Relaxed structures from a DFT study of a free-standing (111) film of 5 cation layers cut from polar orthorhombic (Pca21) Hf0.5Zr0.5O2; polar axis c, Hf and Zr in alternate planes, with 1 NH3 taken up on each face per 45 Å² cell

They can include metastable forms, forms that only their symmetry keeps from distorting, and reference structures, such as a clean host or a free molecule. Many lattices were held, and may come from another functional. Learned potentials proposed many of the starting structures, and made any amorphous part.

A film (6 H, 10 Hf, 2 N, 40 O and 10 Zr atoms), relaxed in r2SCAN+rVV10:
68
Lattice="7.1419 0 0 3.5415 6.3552 0 0 0 31.3" pbc="T T F"
H 7.146 5.204 6.987
H 6.101 3.932 7.16
N 6.429 4.796 7.577
H 5.634 5.455 7.665
O 0.943 0.012 8.686
O 3.514 2.316 8.772
O 8.748 5.805 8.808
O 6.88 2.501 9.285
Hf 5.114 1.39 9.648
Zr 1.765 1.585 9.604
Hf 7.205 4.575 9.753
Zr 3.383 5.019 9.815
O 3.343 0.224 10.347
O 8.969 3.67 10.354
O 5.216 4.358 10.384
O 6.45 0.25 10.896
O 4.617 2.058 11.536
O 1.562 1.458 11.67
O 7.22 4.57 11.931
O 3.365 4.53 12.364
Zr 3.483 0.458 12.482
Zr 5.366 3.702 12.526
Hf 8.82 3.36 12.632
Hf 7.178 0.303 12.824
O 6.945 2.316 13.269
O 5.408 5.765 13.33
O 5.196 0.123 13.443
O 2.933 2.097 13.715
O 8.279 4.066 14.498
O 5.115 3.512 14.596
O 7.223 0.243 14.941
O 3.363 0.161 15.539
Zr 7.026 2.515 15.469
Hf 5.222 5.381 15.621
Zr 8.896 5.721 15.563
Hf 3.585 2.288 15.693
O 3.358 4.303 16.231
O 5.412 1.458 16.263
O 1.612 2.125 16.361
O 6.499 4.111 16.698
O 4.654 6.047 17.482
O 8.702 5.522 17.603
O 3.639 2.276 17.87
Zr 3.444 4.485 18.411
Zr 1.79 1.358 18.454
O 6.923 2.167 18.471
Hf 5.214 1.075 18.632
Hf 7.127 4.317 18.72
O 6.917 6.332 19.187
O 8.965 3.444 19.257
O 5.163 4.129 19.367
O 10.021 6.093 19.668
O 1.521 1.138 20.452
O 4.674 1.75 20.482
O 7.201 4.308 20.901
Hf 8.753 2.907 21.434
Zr 3.441 0.199 21.499
Zr 5.338 3.465 21.516
O 3.271 4.145 21.509
Hf 10.555 6.316 21.599
O 6.941 2.067 22.143
O 5.253 5.513 22.179
O 8.72 6.159 22.397
O 2.752 1.724 22.614
H 3.965 2.494 23.647
N 4.841 3.041 23.753
H 5.547 2.463 24.194
H 4.669 3.867 24.313

A film (6 H, 10 Hf, 2 N, 40 O and 10 Zr atoms), relaxed in r2SCAN+rVV10:
68
Lattice="7.1419 0 0 3.5415 6.3552 0 0 0 31.3" pbc="T T F"
H 7.14 5.205 7.014
H 6.094 3.934 7.187
N 6.421 4.798 7.603
H 5.626 5.457 7.69
O 0.935 0.015 8.711
O 3.504 2.319 8.8
O 8.739 5.809 8.836
O 6.871 2.503 9.313
Zr 1.756 1.588 9.631
Hf 5.105 1.394 9.678
Hf 7.195 4.578 9.781
Zr 3.374 5.022 9.84
O 3.334 0.227 10.376
O 8.96 3.673 10.381
O 5.206 4.36 10.41
O 6.444 0.252 10.922
O 4.609 2.06 11.566
O 1.553 1.461 11.696
O 7.211 4.573 11.959
O 3.356 4.532 12.393
Zr 3.473 0.461 12.51
Zr 5.356 3.705 12.559
Hf 8.811 3.361 12.657
Hf 7.171 0.306 12.85
O 6.936 2.319 13.299
O 5.399 5.769 13.355
O 5.189 0.122 13.469
O 2.922 2.099 13.743
O 8.272 4.065 14.525
O 5.105 3.518 14.627
O 7.214 0.247 14.967
Zr 7.021 2.519 15.501
O 3.359 0.162 15.56
Zr 8.889 5.723 15.575
Hf 3.571 2.29 15.724
Hf 5.215 5.391 15.66
O 5.403 1.457 16.295
O 3.347 4.309 16.255
O 1.602 2.124 16.398
O 6.489 4.114 16.727
O 4.642 6.058 17.517
O 8.693 5.516 17.624
O 3.63 2.285 17.893
Zr 3.427 4.489 18.426
Zr 1.777 1.375 18.527
O 6.913 2.178 18.501
Hf 5.209 1.072 18.622
Hf 7.152 4.321 18.743
O 6.889 6.338 19.196
O 8.969 3.453 19.277
O 5.166 4.124 19.394
O 10.027 6.105 19.679
O 1.496 1.172 20.545
O 4.652 1.746 20.451
O 7.201 4.318 20.901
Zr 5.322 3.474 21.414
Zr 3.443 0.227 21.508
O 3.298 4.166 21.5
Hf 8.759 2.959 21.607
Hf 10.576 6.343 21.607
O 6.818 2.087 22.156
O 5.267 5.493 22.233
O 8.74 6.168 22.393
O 2.895 1.755 22.627
N 8.478 3.795 23.739
H 8.543 4.817 23.652
H 7.61 3.521 24.183
H 2.108 3.43 24.286

A film (6 H, 10 Hf, 2 N, 40 O and 10 Zr atoms), relaxed in r2SCAN+rVV10:
68
Lattice="7.1419 0 0 3.5415 6.3552 0 0 0 31.7" pbc="T T F"
H 4.091 5.066 7.016
H 9.603 4.881 7.192
H 3.453 3.536 7.265
N 3.369 4.525 7.475
O 1.095 0.088 8.973
O 8.595 5.809 9.108
O 3.563 2.378 9.208
O 6.894 2.593 9.636
Zr 3.485 4.95 9.807
Zr 1.797 1.626 10.008
Hf 5.158 1.365 10.051
Hf 7.236 4.616 10.25
O 3.364 0.267 10.783
O 9.036 3.748 10.751
O 5.181 4.412 10.751
O 6.536 0.138 11.126
O 4.706 2.046 11.919
O 1.558 1.503 12.047
O 7.212 4.562 12.311
Zr 3.476 0.491 12.907
Zr 5.335 3.707 12.936
O 3.37 4.514 12.948
Hf 8.828 3.386 13.035
Hf 7.166 0.282 13.119
O 6.944 2.304 13.651
O 5.412 5.786 13.681
O 5.207 0.107 13.784
O 2.95 2.108 14.099
O 8.25 4.072 14.887
O 5.137 3.513 14.989
O 7.23 0.244 15.288
Zr 7.033 2.502 15.832
O 3.379 0.16 15.879
Zr 8.924 5.723 15.927
Hf 5.23 5.394 15.991
Hf 3.598 2.29 16.083
O 5.421 1.449 16.641
O 3.363 4.305 16.598
O 1.625 2.118 16.73
O 6.492 4.11 17.078
O 4.655 6.052 17.848
O 8.709 5.521 17.967
O 3.647 2.278 18.244
Zr 1.794 1.36 18.826
O 6.93 2.165 18.846
Zr 3.449 4.487 18.784
Hf 5.222 1.071 19.003
Hf 7.13 4.317 19.082
O 8.97 3.445 19.625
O 6.923 6.332 19.554
O 5.166 4.134 19.74
O 10.027 6.091 20.039
O 1.526 1.137 20.822
O 4.681 1.749 20.851
O 7.205 4.308 21.271
Hf 8.758 2.908 21.803
Zr 3.447 0.198 21.868
Zr 5.344 3.464 21.886
O 3.276 4.145 21.879
Hf 10.562 6.317 21.971
O 6.948 2.066 22.514
O 5.259 5.513 22.553
O 8.725 6.158 22.766
O 2.759 1.725 22.981
H 3.973 2.493 24.02
N 4.849 3.039 24.123
H 5.556 2.46 24.562
H 4.68 3.865 24.684
